Relaxed structures: Pnma SrZrO3(010) on Pm-3m KMgF3(100)

1 cell of SrZrO3(010) on 2 of KMgF3(100), with [100] along [011]; the film is strained by −3.4% and −4.1% in the plane and +3.1% along its normal. The learned potential PET-MAD placed the film on the substrate, for up to three pairs of terminations. DFT then relaxed up to 6 Å on each side of the interface, with the rest of the substrate held and the rest of the film rigid, and the same atoms of each slab alone.

The interface (30 F, 10 K, 10 Mg, 30 O, 10 Sr and 10 Zr atoms), relaxed in r2SCAN+rVV10:
100
Lattice="3.95 3.95 0 -3.95 3.95 0 0 0 53.76" pbc="T T F"
F 1.971 1.975 7.365
K -0.001 3.949 7.441
K 3.949 3.949 7.441
F 1.971 5.925 7.365
Mg 1.972 1.975 9.345
Mg 1.972 5.925 9.345
F -0.002 1.975 9.36
F -1.976 3.95 9.361
F 1.974 3.95 9.361
F -0.002 5.925 9.36
F 1.973 1.975 11.337
K -0.003 3.946 11.349
F 1.973 5.925 11.337
K -0.003 7.896 11.349
Mg -1.975 1.975 13.323
F 0 1.975 13.323
Mg 1.975 1.975 13.323
F -1.975 3.95 13.323
F 1.975 3.95 13.323
F 0 5.925 13.323
K 0 0 15.298
F -1.975 1.975 15.298
F 1.975 1.975 15.298
K 0 3.95 15.298
Mg -1.975 1.975 17.273
F 0 1.975 17.273
Mg 1.975 1.975 17.273
F -1.975 3.95 17.273
F 1.975 3.95 17.273
F 0 5.925 17.273
K 0 0 19.248
F -1.975 1.975 19.248
F 1.975 1.975 19.248
K 0 3.95 19.248
Mg -1.97 1.974 21.235
F 0.001 1.98 21.211
Mg 1.973 1.98 21.235
F -1.975 3.952 21.242
F 1.978 3.952 21.215
F 0.001 5.927 21.246
K 0.005 0.006 23.186
F -1.931 1.938 23.221
F 1.93 2.01 23.221
K 0.007 3.956 23.187
F -1.882 3.947 25.104
F -0.001 6.016 25.089
Mg -1.984 1.986 25.236
Mg -1.962 5.915 25.235
F -0.001 1.892 25.276
F 1.894 3.947 25.262
Sr -3.884 3.957 27.222
Sr 0.013 4.021 27.221
O -1.867 5.774 27.206
O 1.808 6.013 27.206
O -0.007 2.513 29.124
O 2.518 3.941 29.133
Zr 1.954 1.975 29.29
Zr 1.975 5.902 29.29
O -2.493 3.942 29.456
O -0.007 5.404 29.466
O -1.738 1.819 31.415
O 1.821 2.212 31.415
Sr -0.109 3.858 31.42
Sr -0.09 7.788 31.413
O -2.424 3.949 33.271
O 0 5.473 33.283
Zr -1.973 1.974 33.528
Zr -1.975 5.924 33.528
O 0 2.425 33.78
O 2.419 3.949 33.793
Sr 0.094 0.113 35.642
Sr 0.126 4.04 35.643
O -1.814 5.646 35.645
O 1.705 6.101 35.645
O 0.002 2.429 37.512
O 2.425 3.95 37.5
Zr -1.973 1.975 37.756
Zr -1.974 5.924 37.756
O -2.417 3.95 38.024
O 0.002 5.478 38.01
O -1.702 1.796 39.874
O 1.815 2.254 39.874
Sr -0.123 3.858 39.871
Sr -0.093 7.777 39.871
O -2.424 3.949 41.728
O 0 5.473 41.74
Zr -1.975 5.922 41.977
Zr 1.973 5.924 41.976
O 0.002 2.433 42.24
O 2.434 3.95 42.25
O -1.778 5.631 44.09
O 1.69 6.127 44.09
Sr 0.053 0.148 44.162
Sr 0.151 4.003 44.157
O -0.013 2.237 45.873
O 2.248 3.931 45.887
Zr -2.013 2.036 46.1
Zr -1.913 5.882 46.1
O -2.438 3.944 46.424
O 0 5.454 46.399

The strained slab of Pnma SrZrO3(010) alone (30 O, 10 Sr and 10 Zr atoms), relaxed in r2SCAN+rVV10:
50
Lattice="3.95 3.95 0 -3.95 3.95 0 0 0 33.6" pbc="T T F"
O -1.886 5.704 7.187
O 1.756 6.016 7.187
Sr -3.805 3.982 7.285
Sr 0.035 4.092 7.287
O -0.005 2.518 9.108
O 2.518 3.945 9.104
Zr 1.964 1.983 9.261
Zr 1.984 5.913 9.261
O -2.497 3.945 9.461
O -0.004 5.402 9.459
O -1.736 1.817 11.402
O 1.823 2.218 11.402
Sr -0.108 3.859 11.415
Sr -0.092 7.793 11.412
O -2.423 3.951 13.258
O 0.001 5.475 13.27
Zr -1.972 1.976 13.514
Zr 1.976 1.976 13.515
O 0.001 2.428 13.767
O 2.42 3.951 13.78
Sr 0.095 0.116 15.629
Sr 0.127 4.043 15.63
O -1.813 5.648 15.632
O 1.706 6.104 15.632
O 0.003 2.432 17.499
O 2.427 3.953 17.487
Zr -1.972 1.977 17.744
Zr 1.977 1.977 17.743
O -2.416 3.952 18.011
O 0.003 5.481 17.997
O -1.701 1.798 19.861
O 1.816 2.257 19.861
Sr -0.122 3.86 19.858
Sr -0.091 7.78 19.858
O -2.423 3.951 21.715
O 0.001 5.475 21.727
Zr -1.976 1.976 21.963
Zr -1.973 5.925 21.964
O 0.003 2.436 22.227
O 2.435 3.953 22.237
Sr 0.055 0.15 24.149
Sr 0.152 4.006 24.144
O -1.777 5.634 24.077
O 1.692 6.13 24.077
O -0.012 2.24 25.86
O 2.249 3.934 25.874
Zr -2.012 2.039 26.087
Zr -1.911 5.885 26.087
O -2.436 3.947 26.411
O 0.001 5.456 26.386

The interface (30 F, 10 K, 10 Mg, 30 O, 10 Sr and 10 Zr atoms), relaxed in r2SCAN+rVV10:
100
Lattice="3.95 3.95 0 -3.95 3.95 0 0 0 53.76" pbc="T T F"
F -0.003 1.976 7.336
F -1.984 3.95 7.336
F 1.966 3.95 7.336
F -0.003 5.926 7.336
Mg 1.971 1.976 7.445
Mg 1.971 5.926 7.445
K -0.003 3.949 9.33
K 3.947 3.949 9.33
F 1.974 1.975 9.384
F 1.974 5.925 9.384
Mg -1.974 1.976 11.365
F -0.002 1.975 11.357
Mg 1.976 1.976 11.365
F -1.979 3.951 11.358
F 1.971 3.95 11.358
F -0.002 5.925 11.357
K 0 0 13.346
F -1.975 1.975 13.346
F 1.975 1.975 13.346
K 0 3.95 13.346
Mg -1.975 1.975 15.321
F 0 1.975 15.321
Mg 1.975 1.975 15.321
F -1.975 3.95 15.321
F 1.975 3.95 15.321
F 0 5.925 15.321
K 0 0 17.296
F -1.975 1.975 17.296
F 1.975 1.975 17.296
K 0 3.95 17.296
Mg -1.975 1.975 19.271
F 0 1.975 19.271
Mg 1.975 1.975 19.271
F -1.975 3.95 19.271
F 1.975 3.95 19.271
F 0 5.925 19.271
F -1.964 1.965 21.256
F 1.964 1.987 21.256
K 0.001 3.949 21.257
K 3.949 3.95 21.255
Mg -1.979 1.979 23.24
F -1.982 3.951 23.21
Mg -1.971 5.921 23.24
F 0.001 5.919 23.21
F 0 1.974 23.267
F 1.974 3.951 23.268
F -2.022 2.059 25.241
K -0.018 3.936 25.212
F -1.892 5.877 25.241
K -0.015 7.881 25.213
O 0.022 1.518 27.288
O 1.519 3.972 27.283
Zr -1.917 1.978 27.481
Zr 1.979 2.033 27.481
O -1.571 3.969 27.635
O 0.019 6.327 27.635
O 1.766 2.154 29.54
Sr -3.816 4.042 29.497
Sr 0.092 4.085 29.494
O 2.15 5.713 29.54
O -1.47 3.97 31.411
O 0.021 6.428 31.418
Zr -1.96 1.999 31.658
Zr -1.953 5.939 31.658
O 0.021 1.526 31.884
O 1.53 3.971 31.894
O -2.118 2.276 33.761
Sr -0.075 3.849 33.758
Sr 3.845 3.879 33.758
O -1.684 5.767 33.761
O 0.018 1.544 35.627
O 1.543 3.97 35.615
Zr -1.958 1.995 35.872
Zr 1.995 1.995 35.871
O -1.513 3.97 36.137
O 0.018 6.396 36.124
O 1.723 2.173 37.989
Sr -3.807 4.062 37.986
Sr 0.111 4.084 37.986
O 2.154 5.667 37.989
O -1.507 3.971 39.844
O 0.02 6.401 39.856
Zr -1.956 1.996 40.1
Zr 1.995 1.996 40.1
O 0.02 1.55 40.353
O 1.55 3.971 40.367
O -2.104 2.244 42.206
Sr -0.078 3.864 42.206
Sr 3.864 3.876 42.202
O -1.713 5.79 42.207
O 0.011 1.464 44.154
O 1.465 3.963 44.152
Zr -1.968 2 44.356
Zr -1.951 5.933 44.356
O -1.419 3.962 44.513
O 0.011 6.486 44.51
Sr 0.053 0.161 46.338
Sr 0.161 3.998 46.339
O 1.759 2.08 46.429
O 2.078 5.71 46.43

The strained slab of Pnma SrZrO3(010) alone (30 O, 10 Sr and 10 Zr atoms), relaxed in r2SCAN+rVV10:
50
Lattice="3.95 3.95 0 -3.95 3.95 0 0 0 33.6" pbc="T T F"
O 0.03 1.548 7.185
O 1.555 3.978 7.15
Zr -1.879 1.961 7.523
Zr 1.964 2.074 7.522
O -1.7 3.963 7.756
O 0.015 6.195 7.775
O 1.698 2.229 9.528
Sr -3.754 4.031 9.46
Sr 0.077 4.143 9.454
O 2.221 5.642 9.528
O -1.513 3.978 11.348
O 0.027 6.389 11.359
Zr -1.945 1.997 11.642
Zr 1.995 2.006 11.642
O 0.028 1.553 11.908
O 1.555 3.978 11.918
O -2.114 2.281 13.74
Sr -0.071 3.854 13.737
Sr 3.849 3.885 13.737
O -1.68 5.772 13.74
O 0.022 1.55 15.606
O 1.547 3.976 15.595
Zr -1.954 2 15.851
Zr 1.998 2.001 15.851
O -1.509 3.976 16.116
O 0.021 6.402 16.104
O 1.727 2.178 17.969
Sr -3.803 4.067 17.966
Sr 0.115 4.09 17.966
O 2.158 5.672 17.968
O -1.503 3.977 19.823
O 0.024 6.406 19.836
Zr -1.952 2.001 20.08
Zr 1.999 2.001 20.08
O 0.024 1.555 20.333
O 1.554 3.977 20.347
O -2.1 2.25 22.186
Sr -0.074 3.869 22.185
Sr 3.868 3.881 22.182
O -1.709 5.795 22.186
O 0.015 1.47 24.134
O 1.469 3.968 24.131
Zr -1.964 2.005 24.335
Zr -1.947 5.938 24.335
O -1.415 3.968 24.492
O 0.015 6.491 24.489
Sr 0.056 0.167 26.318
Sr 0.165 4.003 26.319
O 1.762 2.086 26.409
O 2.082 5.716 26.41

The interface (30 F, 10 K, 10 Mg, 30 O, 10 Sr and 10 Zr atoms), relaxed in r2SCAN+rVV10:
100
Lattice="3.95 3.95 0 -3.95 3.95 0 0 0 53.76" pbc="T T F"
F 1.971 1.975 7.22
F 1.971 5.925 7.22
K -0.001 3.949 7.296
K 3.949 3.949 7.296
F -0.002 1.975 9.215
Mg 1.972 1.975 9.2
F -1.976 3.95 9.216
F 1.974 3.95 9.216
F -0.002 5.925 9.215
Mg 1.972 5.925 9.2
F 1.973 1.975 11.192
K -0.003 3.946 11.204
F 1.973 5.925 11.192
K -0.003 7.896 11.204
Mg -1.975 1.975 13.178
F 0 1.975 13.178
Mg 1.975 1.975 13.178
F -1.975 3.95 13.178
F 1.975 3.95 13.178
F 0 5.925 13.178
K 0 0 15.153
F -1.975 1.975 15.153
F 1.975 1.975 15.153
K 0 3.95 15.153
Mg -1.975 1.975 17.128
F 0 1.975 17.128
Mg 1.975 1.975 17.128
F -1.975 3.95 17.128
F 1.975 3.95 17.128
F 0 5.925 17.128
K 0 0 19.103
F -1.975 1.975 19.103
F 1.975 1.975 19.103
K 0 3.95 19.103
Mg -1.975 1.975 21.084
F 0.001 1.974 21.086
F -1.974 3.95 21.093
F 1.975 3.95 21.094
Mg -1.974 5.925 21.089
F 0.001 5.925 21.076
K 0.002 3.951 23.074
F -1.962 5.923 23.075
F 1.965 5.925 23.068
K 0.002 7.894 23.078
F 0.004 1.983 24.865
F 0.001 5.918 24.916
Mg -1.968 1.973 25.041
Mg 1.971 1.973 25.064
F 2 3.943 25.261
F -1.99 3.954 25.264
O -1.895 1.976 27.071
O 1.92 1.978 27.144
Zr -1.95 3.927 27.561
Zr 2.001 3.958 27.561
O 0.018 4.064 27.87
O -3.928 3.938 28.026
Sr 0.048 2.006 29.642
O -1.87 3.699 29.669
O 1.889 4.008 29.67
Sr 0.086 5.92 29.653
O 0.019 0.506 31.619
O -1.437 5.874 31.557
Zr -1.98 3.908 31.778
Zr 2.009 3.883 31.778
O 0.019 3.431 31.971
O 1.504 5.876 31.959
Sr -0.1 1.832 33.882
O 2.271 3.72 33.884
O -2.112 4.179 33.885
Sr -0.07 5.752 33.882
O 1.549 5.873 35.739
O 0.023 3.447 35.751
Zr -1.952 3.898 35.996
Zr 2 3.898 35.995
O 0.023 0.4 36.248
O -1.508 5.873 36.26
Sr 0.149 2.015 38.11
O -1.791 3.62 38.113
O 1.728 4.076 38.113
Sr 0.117 5.987 38.11
O 0.025 0.404 39.98
O -1.502 5.874 39.968
Zr -1.951 3.899 40.224
Zr 2 3.899 40.224
O 0.025 3.453 40.477
O 1.556 5.874 40.491
Sr -0.08 1.829 42.326
O 2.242 3.743 42.331
O -2.099 4.147 42.33
Sr -0.073 5.767 42.329
O 0.016 3.367 44.278
O 1.47 5.866 44.275
Zr -1.963 3.903 44.48
Zr 2.004 3.886 44.48
O 0.016 0.489 44.633
O -1.414 5.866 44.636
Sr 0.058 2.064 46.462
Sr 0.167 5.901 46.463
O -1.867 3.664 46.554
O 1.764 3.983 46.553
